Relaxed surfaces of Zn7Cu4Rh4Ge2Pd (P4/mmm)

Miller indices refer to the conventional cell with roughly a = 3.0 Å, c = 26.6 Å. A slab's termination, or an adsorbate's site, needn't be the most stable one. Unless it was free, the lattice is the bulk crystal's, which may come from another functional.

A (109) slab (16 Cu, 8 Ge, 4 Pd, 16 Rh and 28 Zn atoms), relaxed in RPBE with the first 36 atoms held:
72
Lattice="3.017 0 0 0 38.861 0 0 0 21.0053" pbc="T T F"
Zn 0 0.004 9.328
Rh 1.509 6.5 9.347
Rh 1.509 2.257 9.42
Ge 0 4.384 9.389
Zn 0 8.757 9.443
Cu 1.509 10.865 9.393
Zn 0 13.001 9.37
Pd 1.509 15.214 9.423
Zn 0 21.671 9.404
Rh 1.509 28.172 9.427
Zn 0 34.645 9.423
Cu 1.509 36.762 9.383
Zn 0 17.428 9.477
Cu 1.509 19.564 9.454
Rh 1.509 23.928 9.5
Ge 0 26.045 9.458
Zn 0 30.424 9.519
Cu 1.509 32.528 9.464
Ge 0 2.276 11.547
Rh 1.509 4.392 11.506
Zn 0 10.893 11.528
Cu 1.509 34.654 11.541
Zn 0 36.757 11.487
Rh 1.509 0.149 11.578
Zn 0 6.649 11.601
Cu 1.509 8.757 11.551
Pd 1.509 13.106 11.582
Zn 0 15.32 11.635
Cu 1.509 17.456 11.612
Zn 0 19.563 11.563
Ge 0 23.937 11.617
Rh 1.509 26.064 11.586
Cu 1.509 30.42 11.623
Zn 0 32.537 11.582
Rh 1.509 21.82 11.658
Zn 0 28.316 11.677
Zn 0 2.226 7.068
Ge 0 6.53 7.097
Zn 0 10.725 7.095
Zn 0 23.919 7.126
Zn 0 15.152 7.178
Zn 0 19.598 7.167
Ge 0 28.206 7.178
Zn 0 32.394 7.182
Zn 0 36.742 7.156
Cu 1.509 0.03 7.281
Rh 1.509 8.564 7.333
Cu 1.509 12.918 7.311
Rh 1.509 4.425 7.357
Pd 1.509 17.395 7.357
Cu 1.509 21.745 7.361
Rh 1.509 26.105 7.426
Rh 1.509 30.237 7.412
Cu 1.509 34.598 7.372
Rh 1.509 2.215 13.579
Cu 1.509 6.576 13.645
Pd 1.509 10.925 13.648
Rh 1.509 23.895 13.649
Cu 1.509 32.584 13.634
Rh 1.509 36.945 13.594
Cu 1.509 15.402 13.695
Rh 1.509 19.757 13.672
Cu 1.509 28.29 13.725
Ge 0 0.115 13.828
Zn 0 8.723 13.838
Zn 0 13.169 13.827
Zn 0 30.44 13.85
Zn 0 34.788 13.823
Zn 0 4.402 13.879
Zn 0 17.596 13.911
Ge 0 21.79 13.908
Zn 0 26.095 13.938

A (109) slab (16 Cu, 8 Ge, 4 Pd, 16 Rh and 28 Zn atoms), relaxed in RPBE with the first 36 atoms held:
72
Lattice="3.017 0 0 0 38.861 0 0 0 21.0053" pbc="T T F"
Zn 0 2.226 5.818
Ge 0 6.53 5.847
Zn 0 10.725 5.845
Zn 0 15.152 5.928
Zn 0 19.598 5.917
Zn 0 23.919 5.876
Ge 0 28.206 5.928
Zn 0 32.394 5.932
Zn 0 36.742 5.906
Cu 1.509 0.03 6.031
Rh 1.509 4.425 6.107
Rh 1.509 8.564 6.083
Cu 1.509 12.918 6.061
Pd 1.509 17.395 6.107
Cu 1.509 21.745 6.111
Cu 1.509 34.598 6.122
Rh 1.509 26.105 6.176
Rh 1.509 30.237 6.162
Zn 0 0.004 8.078
Ge 0 4.384 8.139
Rh 1.509 6.5 8.097
Cu 1.509 10.865 8.143
Zn 0 13.001 8.12
Cu 1.509 36.762 8.133
Rh 1.509 2.257 8.17
Zn 0 8.757 8.193
Pd 1.509 15.214 8.173
Zn 0 17.428 8.227
Cu 1.509 19.564 8.204
Zn 0 21.671 8.154
Rh 1.509 23.928 8.25
Ge 0 26.045 8.208
Rh 1.509 28.172 8.177
Cu 1.509 32.528 8.214
Zn 0 34.645 8.173
Zn 0 30.424 8.269
Rh 1.509 0.075 10.221
Rh 1.509 4.341 10.213
Zn 0 10.83 10.233
Zn 0 36.715 10.208
Ge 0 2.155 10.259
Zn 0 6.59 10.284
Cu 1.509 8.693 10.326
Pd 1.509 13.072 10.301
Zn 0 19.518 10.281
Rh 1.509 21.743 10.292
Ge 0 23.823 10.335
Rh 1.509 26.016 10.289
Zn 0 32.47 10.322
Zn 0 15.292 10.352
Cu 1.509 17.407 10.428
Zn 0 28.251 10.364
Cu 1.509 30.345 10.356
Cu 1.509 34.59 10.365
Rh 1.509 2.135 12.272
Cu 1.509 6.522 12.333
Rh 1.509 23.811 12.344
Rh 1.509 36.894 12.308
Pd 1.509 10.866 12.356
Cu 1.509 15.359 12.418
Rh 1.509 19.704 12.383
Cu 1.509 28.234 12.416
Cu 1.509 32.54 12.376
Zn 0 13.113 12.543
Ge 0 0.049 12.555
Zn 0 4.334 12.565
Zn 0 8.664 12.585
Ge 0 21.721 12.63
Zn 0 26.024 12.629
Zn 0 30.386 12.576
Zn 0 34.747 12.616
Zn 0 17.553 12.696

A (109) slab with H added as an adsorbate (32 Cu, 16 Ge, 1 H, 8 Pd, 32 Rh and 56 Zn atoms), relaxed in RPBE with the first 72 atoms held:
145
Lattice="6.034 0 0 0 38.861 0 0 0 21.0053" pbc="T T F"
Zn 0 2.226 5.818
Zn 3.017 2.226 5.818
Ge 0 6.53 5.847
Ge 3.017 6.53 5.847
Zn 0 10.725 5.845
Zn 3.017 10.725 5.845
Zn 0 15.152 5.928
Zn 3.017 15.152 5.928
Zn 0 19.598 5.917
Zn 3.017 19.598 5.917
Zn 0 23.919 5.876
Zn 3.017 23.919 5.876
Ge 0 28.206 5.928
Ge 3.017 28.206 5.928
Zn 0 32.394 5.932
Zn 3.017 32.394 5.932
Zn 0 36.742 5.906
Zn 3.017 36.742 5.906
Cu 1.509 0.03 6.031
Cu 4.526 0.03 6.031
Rh 1.509 4.425 6.107
Rh 4.526 4.425 6.107
Rh 1.509 8.564 6.083
Rh 4.526 8.564 6.083
Cu 1.509 12.918 6.061
Cu 4.526 12.918 6.061
Pd 1.509 17.395 6.107
Pd 4.526 17.395 6.107
Cu 1.509 21.745 6.111
Cu 4.526 21.745 6.111
Cu 1.509 34.598 6.122
Cu 4.526 34.598 6.122
Rh 1.509 26.105 6.176
Rh 4.526 26.105 6.176
Rh 1.509 30.237 6.162
Rh 4.526 30.237 6.162
Zn 0 0.004 8.078
Zn 3.017 0.004 8.078
Ge 0 4.384 8.139
Ge 3.017 4.384 8.139
Rh 1.509 6.5 8.097
Rh 4.526 6.5 8.097
Cu 1.509 10.865 8.143
Cu 4.526 10.865 8.143
Zn 0 13.001 8.12
Zn 3.017 13.001 8.12
Cu 1.509 36.762 8.133
Cu 4.526 36.762 8.133
Rh 1.509 2.257 8.17
Rh 4.526 2.257 8.17
Zn 0 8.757 8.193
Zn 3.017 8.757 8.193
Pd 1.509 15.214 8.173
Pd 4.526 15.214 8.173
Zn 0 17.428 8.227
Zn 3.017 17.428 8.227
Cu 1.509 19.564 8.204
Cu 4.526 19.564 8.204
Zn 0 21.671 8.154
Zn 3.017 21.671 8.154
Rh 1.509 23.928 8.25
Rh 4.526 23.928 8.25
Ge 0 26.045 8.208
Ge 3.017 26.045 8.208
Rh 1.509 28.172 8.177
Rh 4.526 28.172 8.177
Cu 1.509 32.528 8.214
Cu 4.526 32.528 8.214
Zn 0 34.645 8.173
Zn 3.017 34.645 8.173
Zn 0 30.424 8.269
Zn 3.017 30.424 8.269
Rh 1.508 0.067 10.222
Rh 4.526 0.067 10.223
Rh 1.508 4.337 10.213
Rh 4.526 4.337 10.215
Zn 3.018 10.826 10.221
Zn 6.033 10.826 10.221
Zn 0 36.708 10.21
Zn 3.017 36.708 10.21
Ge 0 2.147 10.258
Ge 3.017 2.147 10.258
Zn 0.002 6.587 10.284
Zn 3.015 6.587 10.284
Cu 1.508 8.694 10.318
Cu 4.526 8.687 10.32
Pd 1.509 13.076 10.308
Pd 4.525 13.077 10.314
Zn 3.031 15.291 10.35
Zn 6.02 15.289 10.344
Zn 0.007 19.519 10.286
Zn 3.008 19.517 10.287
Rh 1.509 21.721 10.308
Rh 4.526 21.739 10.293
Ge 0 23.822 10.333
Ge 3.017 23.821 10.333
Rh 1.508 26.019 10.284
Rh 4.525 26.017 10.288
Zn 0 32.465 10.332
Zn 3.017 32.465 10.331
Cu 1.506 17.38 10.385
Cu 4.529 17.436 10.383
Zn 0 28.25 10.365
Zn 3.016 28.25 10.366
Cu 1.508 30.345 10.357
Cu 4.526 30.345 10.356
Cu 1.509 34.587 10.365
Cu 4.525 34.587 10.366
Rh 1.509 2.123 12.269
Rh 4.526 2.123 12.27
Cu 1.508 6.491 12.342
Cu 4.526 6.498 12.337
Pd 1.509 10.833 12.344
Pd 4.525 10.828 12.343
Rh 1.508 23.829 12.333
Rh 4.524 23.815 12.342
Rh 1.508 36.886 12.312
Rh 4.526 36.886 12.312
Cu 1.502 15.308 12.387
Cu 4.533 15.331 12.434
Rh 1.503 19.677 12.44
Rh 4.524 19.726 12.39
Cu 1.507 28.242 12.419
Cu 4.526 28.241 12.419
Cu 1.509 32.543 12.381
Cu 4.525 32.544 12.382
Zn 0 13.066 12.549
Zn 3.017 13.068 12.547
Ge 0 0.04 12.569
Ge 3.017 0.04 12.568
Zn -0.001 4.315 12.573
Zn 3.018 4.315 12.573
Zn 0.006 8.635 12.585
Zn 3.011 8.634 12.585
Zn 3.036 17.527 12.61
Zn 6.017 17.527 12.622
Ge 0.014 21.737 12.629
Ge 3 21.735 12.636
Zn 3.018 26.03 12.633
Zn 6.032 26.029 12.634
Zn 3.017 30.396 12.583
Zn 6.033 30.397 12.583
Zn 0 34.74 12.633
Zn 3.017 34.74 12.634
H 1.473 18.768 13.793

A (109) slab with H added as an adsorbate (32 Cu, 16 Ge, 1 H, 8 Pd, 32 Rh and 56 Zn atoms), relaxed in RPBE with the first 72 atoms held:
145
Lattice="6.034 0 0 0 38.861 0 0 0 21.0053" pbc="T T F"
Zn 0 2.226 5.818
Zn 3.017 2.226 5.818
Ge 0 6.53 5.847
Ge 3.017 6.53 5.847
Zn 0 10.725 5.845
Zn 3.017 10.725 5.845
Zn 0 15.152 5.928
Zn 3.017 15.152 5.928
Zn 0 19.598 5.917
Zn 3.017 19.598 5.917
Zn 0 23.919 5.876
Zn 3.017 23.919 5.876
Ge 0 28.206 5.928
Ge 3.017 28.206 5.928
Zn 0 32.394 5.932
Zn 3.017 32.394 5.932
Zn 0 36.742 5.906
Zn 3.017 36.742 5.906
Cu 1.509 0.03 6.031
Cu 4.526 0.03 6.031
Rh 1.509 4.425 6.107
Rh 4.526 4.425 6.107
Rh 1.509 8.564 6.083
Rh 4.526 8.564 6.083
Cu 1.509 12.918 6.061
Cu 4.526 12.918 6.061
Pd 1.509 17.395 6.107
Pd 4.526 17.395 6.107
Cu 1.509 21.745 6.111
Cu 4.526 21.745 6.111
Cu 1.509 34.598 6.122
Cu 4.526 34.598 6.122
Rh 1.509 26.105 6.176
Rh 4.526 26.105 6.176
Rh 1.509 30.237 6.162
Rh 4.526 30.237 6.162
Zn 0 0.004 8.078
Zn 3.017 0.004 8.078
Ge 0 4.384 8.139
Ge 3.017 4.384 8.139
Rh 1.509 6.5 8.097
Rh 4.526 6.5 8.097
Cu 1.509 10.865 8.143
Cu 4.526 10.865 8.143
Zn 0 13.001 8.12
Zn 3.017 13.001 8.12
Cu 1.509 36.762 8.133
Cu 4.526 36.762 8.133
Rh 1.509 2.257 8.17
Rh 4.526 2.257 8.17
Zn 0 8.757 8.193
Zn 3.017 8.757 8.193
Pd 1.509 15.214 8.173
Pd 4.526 15.214 8.173
Zn 0 17.428 8.227
Zn 3.017 17.428 8.227
Cu 1.509 19.564 8.204
Cu 4.526 19.564 8.204
Zn 0 21.671 8.154
Zn 3.017 21.671 8.154
Rh 1.509 23.928 8.25
Rh 4.526 23.928 8.25
Ge 0 26.045 8.208
Ge 3.017 26.045 8.208
Rh 1.509 28.172 8.177
Rh 4.526 28.172 8.177
Cu 1.509 32.528 8.214
Cu 4.526 32.528 8.214
Zn 0 34.645 8.173
Zn 3.017 34.645 8.173
Zn 0 30.424 8.269
Zn 3.017 30.424 8.269
Rh 1.509 0.069 10.223
Rh 4.525 0.069 10.223
Rh 1.509 4.336 10.215
Rh 4.525 4.336 10.215
Zn 0 10.822 10.222
Zn 3.017 10.829 10.224
Zn 0 36.709 10.212
Zn 3.017 36.709 10.212
Ge 0 2.148 10.261
Ge 3.017 2.148 10.261
Zn 0 6.586 10.283
Zn 3.017 6.587 10.282
Cu 1.508 8.689 10.32
Cu 4.526 8.689 10.32
Pd 1.504 13.077 10.311
Pd 4.53 13.077 10.311
Zn 3.017 15.283 10.322
Zn 0 19.518 10.287
Zn 3.017 19.534 10.325
Rh 1.508 21.746 10.307
Rh 4.526 21.746 10.307
Ge 0 23.846 10.343
Ge 3.017 23.823 10.336
Rh 1.51 26.019 10.285
Rh 4.524 26.019 10.285
Zn 0 32.467 10.333
Zn 3.017 32.466 10.329
Zn 0 15.305 10.374
Cu 1.531 17.414 10.374
Cu 4.503 17.414 10.374
Zn 0 28.253 10.361
Zn 3.017 28.254 10.371
Cu 1.508 30.348 10.357
Cu 4.527 30.348 10.357
Cu 1.509 34.588 10.368
Cu 4.525 34.588 10.368
Rh 1.508 2.124 12.275
Rh 4.526 2.124 12.275
Cu 1.509 6.487 12.338
Cu 4.525 6.487 12.338
Pd 1.507 10.816 12.349
Pd 4.527 10.816 12.349
Rh 1.508 36.888 12.314
Rh 4.526 36.888 12.314
Cu 1.582 15.292 12.412
Cu 4.452 15.292 12.412
Rh 1.456 19.715 12.448
Rh 4.578 19.715 12.448
Rh 1.526 23.838 12.351
Rh 4.508 23.838 12.351
Cu 1.495 28.252 12.422
Cu 4.539 28.252 12.422
Cu 1.513 32.553 12.382
Cu 4.521 32.553 12.382
Zn 0 13.051 12.543
Zn 0 17.384 12.547
Ge 0 0.042 12.574
Ge 3.017 0.042 12.571
Zn 0 4.314 12.577
Zn 3.017 4.313 12.578
Zn 0 8.622 12.589
Zn 3.017 8.624 12.587
Zn 3.017 13.041 12.554
Ge 0 21.792 12.555
Zn 0 26.035 12.646
Zn 3.017 26.056 12.638
Zn 0 30.412 12.584
Zn 3.017 30.401 12.581
Zn 0 34.744 12.638
Zn 3.017 34.746 12.64
Zn 3.017 17.555 12.65
Ge 3.017 21.726 12.721
H 0 19.076 13.387

A (109) slab with H added as an adsorbate (32 Cu, 16 Ge, 1 H, 8 Pd, 32 Rh and 56 Zn atoms), relaxed in RPBE with the first 72 atoms held:
145
Lattice="6.034 0 0 0 38.861 0 0 0 21.0053" pbc="T T F"
Zn 0 2.226 5.818
Zn 3.017 2.226 5.818
Ge 0 6.53 5.847
Ge 3.017 6.53 5.847
Zn 0 10.725 5.845
Zn 3.017 10.725 5.845
Zn 0 15.152 5.928
Zn 3.017 15.152 5.928
Zn 0 19.598 5.917
Zn 3.017 19.598 5.917
Zn 0 23.919 5.876
Zn 3.017 23.919 5.876
Ge 0 28.206 5.928
Ge 3.017 28.206 5.928
Zn 0 32.394 5.932
Zn 3.017 32.394 5.932
Zn 0 36.742 5.906
Zn 3.017 36.742 5.906
Cu 1.509 0.03 6.031
Cu 4.526 0.03 6.031
Rh 1.509 4.425 6.107
Rh 4.526 4.425 6.107
Rh 1.509 8.564 6.083
Rh 4.526 8.564 6.083
Cu 1.509 12.918 6.061
Cu 4.526 12.918 6.061
Pd 1.509 17.395 6.107
Pd 4.526 17.395 6.107
Cu 1.509 21.745 6.111
Cu 4.526 21.745 6.111
Cu 1.509 34.598 6.122
Cu 4.526 34.598 6.122
Rh 1.509 26.105 6.176
Rh 4.526 26.105 6.176
Rh 1.509 30.237 6.162
Rh 4.526 30.237 6.162
Zn 0 0.004 8.078
Zn 3.017 0.004 8.078
Ge 0 4.384 8.139
Ge 3.017 4.384 8.139
Rh 1.509 6.5 8.097
Rh 4.526 6.5 8.097
Cu 1.509 10.865 8.143
Cu 4.526 10.865 8.143
Zn 0 13.001 8.12
Zn 3.017 13.001 8.12
Cu 1.509 36.762 8.133
Cu 4.526 36.762 8.133
Rh 1.509 2.257 8.17
Rh 4.526 2.257 8.17
Zn 0 8.757 8.193
Zn 3.017 8.757 8.193
Pd 1.509 15.214 8.173
Pd 4.526 15.214 8.173
Zn 0 17.428 8.227
Zn 3.017 17.428 8.227
Cu 1.509 19.564 8.204
Cu 4.526 19.564 8.204
Zn 0 21.671 8.154
Zn 3.017 21.671 8.154
Rh 1.509 23.928 8.25
Rh 4.526 23.928 8.25
Ge 0 26.045 8.208
Ge 3.017 26.045 8.208
Rh 1.509 28.172 8.177
Rh 4.526 28.172 8.177
Cu 1.509 32.528 8.214
Cu 4.526 32.528 8.214
Zn 0 34.645 8.173
Zn 3.017 34.645 8.173
Zn 0 30.424 8.269
Zn 3.017 30.424 8.269
Rh 1.508 0.075 10.223
Rh 4.526 0.075 10.223
Rh 1.509 4.341 10.214
Rh 4.525 4.341 10.214
Zn 0 10.829 10.225
Zn 3.017 10.828 10.224
Zn 0 36.714 10.211
Zn 3.017 36.719 10.212
Ge 0 2.154 10.259
Ge 3.017 2.152 10.259
Zn 0 6.592 10.28
Zn 3.017 6.592 10.285
Cu 1.508 8.695 10.32
Cu 4.526 8.695 10.32
Pd 1.509 13.077 10.304
Pd 4.525 13.077 10.304
Zn 0 15.299 10.336
Zn 0 19.537 10.278
Zn 3.017 19.539 10.259
Rh 1.516 21.786 10.313
Rh 4.518 21.786 10.313
Ge 0 23.849 10.342
Rh 1.51 26 10.291
Rh 4.524 26 10.291
Zn 0 32.475 10.331
Zn 3.017 32.462 10.329
Zn 3.017 15.304 10.359
Cu 1.503 17.423 10.415
Cu 4.531 17.423 10.415
Ge 3.017 23.846 10.393
Zn 0 28.247 10.37
Zn 3.017 28.252 10.364
Cu 1.502 30.341 10.361
Cu 4.532 30.341 10.361
Cu 1.515 34.594 10.367
Cu 4.519 34.594 10.367
Rh 1.509 2.132 12.272
Rh 4.525 2.132 12.272
Cu 1.502 6.51 12.336
Cu 4.532 6.51 12.336
Pd 1.51 10.851 12.35
Pd 4.524 10.851 12.35
Rh 1.507 36.899 12.313
Rh 4.527 36.899 12.313
Cu 1.477 15.336 12.413
Cu 4.557 15.336 12.413
Rh 1.542 19.681 12.373
Rh 4.492 19.681 12.373
Rh 1.441 23.804 12.429
Rh 4.594 23.804 12.429
Cu 1.522 28.284 12.428
Cu 4.512 28.284 12.428
Cu 1.514 32.574 12.382
Cu 4.52 32.574 12.382
Zn 0 13.084 12.547
Zn 3.017 13.095 12.538
Ge 0 21.65 12.521
Ge 0 0.052 12.574
Ge 3.017 0.05 12.574
Zn 0 4.325 12.573
Zn 3.017 4.326 12.569
Zn 0 8.655 12.587
Zn 3.017 8.65 12.582
Zn 3.017 26.045 12.621
Zn 0 26.166 12.602
Zn 0 30.438 12.581
Zn 3.017 30.436 12.577
Zn 0 34.755 12.634
Zn 3.017 34.761 12.639
Zn 3.017 17.508 12.667
Zn 0 17.556 12.685
Ge 3.017 21.729 12.722
H 0 24.421 13.44

A (110) slab (16 Cu, 8 Ge, 4 Pd, 16 Rh and 28 Zn atoms), relaxed in RPBE:
72
Lattice="4.2667 0 0 0 27.8008 0 0 0 20.7401" pbc="T T F"
Ge 2.133 6.163 6.851
Ge 2.133 21.638 6.851
Zn 2.133 9.218 7.114
Zn 2.133 18.583 7.114
Zn 2.133 3.087 7.156
Rh 0 4.739 7.225
Rh 0 7.602 7.222
Cu 0 10.687 7.221
Zn 2.133 12.242 7.181
Zn 2.133 15.559 7.181
Cu 0 17.114 7.221
Rh 0 20.199 7.222
Rh 0 23.062 7.225
Zn 2.133 24.714 7.156
Zn 2.133 0 7.285
Cu 0 1.561 7.284
Pd 0 13.9 7.254
Cu 0 26.24 7.284
Ge 0 6.168 9.246
Ge 0 21.633 9.246
Zn 0 0 9.318
Zn 0 3.105 9.272
Rh 2.133 7.619 9.347
Zn 0 9.214 9.265
Zn 0 12.253 9.281
Pd 2.133 13.9 9.345
Zn 0 15.548 9.281
Zn 0 18.587 9.265
Rh 2.133 20.181 9.347
Zn 0 24.696 9.272
Cu 2.133 1.613 9.395
Rh 2.133 4.719 9.351
Cu 2.133 10.675 9.387
Cu 2.133 17.126 9.387
Rh 2.133 23.082 9.351
Cu 2.133 26.188 9.395
Cu 0 1.613 11.345
Cu 0 26.188 11.345
Zn 2.133 0 11.422
Rh 0 4.719 11.389
Rh 0 7.619 11.393
Cu 0 10.675 11.353
Pd 0 13.9 11.395
Cu 0 17.126 11.353
Rh 0 20.181 11.393
Rh 0 23.082 11.389
Zn 2.133 3.105 11.468
Ge 2.133 6.168 11.494
Zn 2.133 9.214 11.475
Zn 2.133 12.253 11.459
Zn 2.133 15.548 11.459
Zn 2.133 18.587 11.475
Ge 2.133 21.633 11.494
Zn 2.133 24.696 11.468
Zn 0 0 13.455
Cu 2.133 1.561 13.456
Rh 2.133 4.739 13.515
Rh 2.133 7.602 13.518
Cu 2.133 10.687 13.519
Pd 2.133 13.9 13.486
Cu 2.133 17.114 13.519
Rh 2.133 20.199 13.518
Rh 2.133 23.062 13.515
Cu 2.133 26.24 13.456
Zn 0 3.087 13.584
Zn 0 9.218 13.626
Zn 0 12.242 13.559
Zn 0 15.559 13.559
Zn 0 18.583 13.626
Zn 0 24.714 13.584
Ge 0 6.163 13.889
Ge 0 21.638 13.889

A (110) slab with H added as an adsorbate (32 Cu, 16 Ge, 1 H, 8 Pd, 32 Rh and 56 Zn atoms), relaxed in RPBE with the first 72 atoms held:
145
Lattice="8.5334 0 0 0 27.8008 0 0 0 20.7401" pbc="T T F"
Ge 2.133 6.163 5.601
Ge 6.4 6.163 5.601
Ge 2.133 21.638 5.601
Ge 6.4 21.638 5.601
Zn 2.133 3.087 5.906
Zn 6.4 3.087 5.906
Zn 2.133 9.218 5.864
Zn 6.4 9.218 5.864
Zn 2.133 12.242 5.931
Zn 6.4 12.242 5.931
Zn 2.133 15.559 5.931
Zn 6.4 15.559 5.931
Zn 2.133 18.583 5.864
Zn 6.4 18.583 5.864
Zn 2.133 24.714 5.906
Zn 6.4 24.714 5.906
Zn 2.133 0 6.035
Zn 6.4 0 6.035
Cu 0 1.561 6.034
Cu 4.267 1.561 6.034
Rh 0 4.739 5.975
Rh 4.267 4.739 5.975
Rh 0 7.602 5.972
Rh 4.267 7.602 5.972
Cu 0 10.687 5.971
Cu 4.267 10.687 5.971
Pd 0 13.9 6.004
Pd 4.267 13.9 6.004
Cu 0 17.114 5.971
Cu 4.267 17.114 5.971
Rh 0 20.199 5.972
Rh 4.267 20.199 5.972
Rh 0 23.062 5.975
Rh 4.267 23.062 5.975
Cu 0 26.24 6.034
Cu 4.267 26.24 6.034
Zn 0 3.105 8.022
Zn 4.267 3.105 8.022
Ge 0 6.168 7.996
Ge 4.267 6.168 7.996
Zn 0 9.214 8.015
Zn 4.267 9.214 8.015
Zn 0 12.253 8.031
Zn 4.267 12.253 8.031
Zn 0 15.548 8.031
Zn 4.267 15.548 8.031
Zn 0 18.587 8.015
Zn 4.267 18.587 8.015
Ge 0 21.633 7.996
Ge 4.267 21.633 7.996
Zn 0 24.696 8.022
Zn 4.267 24.696 8.022
Zn 0 0 8.068
Zn 4.267 0 8.068
Cu 2.133 1.613 8.145
Cu 6.4 1.613 8.145
Rh 2.133 4.719 8.101
Rh 6.4 4.719 8.101
Rh 2.133 7.619 8.097
Rh 6.4 7.619 8.097
Cu 2.133 10.675 8.137
Cu 6.4 10.675 8.137
Pd 2.133 13.9 8.095
Pd 6.4 13.9 8.095
Cu 2.133 17.126 8.137
Cu 6.4 17.126 8.137
Rh 2.133 20.181 8.097
Rh 6.4 20.181 8.097
Rh 2.133 23.082 8.101
Rh 6.4 23.082 8.101
Cu 2.133 26.188 8.145
Cu 6.4 26.188 8.145
Cu 0.008 1.613 10.112
Cu 4.27 1.617 10.112
Rh 0.009 4.723 10.145
Rh 4.259 4.717 10.147
Rh 0.002 7.624 10.135
Rh 4.265 7.619 10.133
Cu 0.012 10.657 10.111
Cu 4.255 10.658 10.11
Pd 4.269 13.902 10.139
Pd 8.532 13.9 10.139
Cu 0.001 17.137 10.107
Cu 4.266 17.137 10.107
Rh 0 20.186 10.137
Rh 4.267 20.185 10.137
Rh 0 23.088 10.141
Rh 4.268 23.088 10.141
Cu 0.015 26.193 10.093
Cu 4.268 26.193 10.091
Zn 2.139 0.018 10.22
Zn 2.132 3.099 10.188
Zn 6.404 3.092 10.235
Ge 2.136 6.119 10.232
Ge 6.401 6.17 10.237
Zn 2.135 9.183 10.249
Zn 6.399 9.206 10.218
Zn 6.4 12.242 10.228
Zn 2.134 12.257 10.202
Zn 2.133 15.548 10.221
Zn 6.401 15.551 10.209
Zn 2.133 18.598 10.222
Zn 6.4 18.596 10.225
Ge 2.134 21.646 10.245
Ge 6.401 21.646 10.244
Zn 2.138 24.704 10.22
Zn 6.404 24.71 10.226
Zn 6.408 27.791 10.157
Cu 6.381 1.486 12.23
Pd 2.132 13.886 12.233
Pd 6.399 13.914 12.232
Cu 2.122 26.216 12.23
Cu 6.391 26.264 12.222
Zn 0.01 27.791 12.22
Zn 4.235 27.787 12.214
Cu 2.115 1.641 12.253
Zn 8.431 3.06 12.339
Rh 2.107 4.593 12.34
Rh 6.397 4.76 12.252
Rh 2.131 7.465 12.254
Rh 6.4 7.605 12.262
Cu 6.396 10.626 12.29
Cu 2.131 10.712 12.26
Zn 4.283 12.241 12.313
Zn 8.514 12.24 12.315
Zn 0.007 15.56 12.317
Zn 4.258 15.56 12.318
Cu 2.132 17.143 12.278
Cu 6.399 17.124 12.275
Rh 2.132 20.21 12.262
Rh 6.4 20.213 12.262
Rh 2.133 23.077 12.268
Rh 6.398 23.079 12.266
Zn 4.267 24.741 12.346
Zn 8.522 24.738 12.346
Zn 4.358 3.063 12.353
Zn 0.024 9.162 12.387
Zn 4.238 9.157 12.388
Zn 4.269 18.611 12.397
Zn 8.53 18.611 12.397
Ge 4.265 21.656 12.638
Ge 8.532 21.657 12.639
Ge 4.263 6.091 12.661
Ge 8.526 6.107 12.677
H 2.438 3.128 13.236
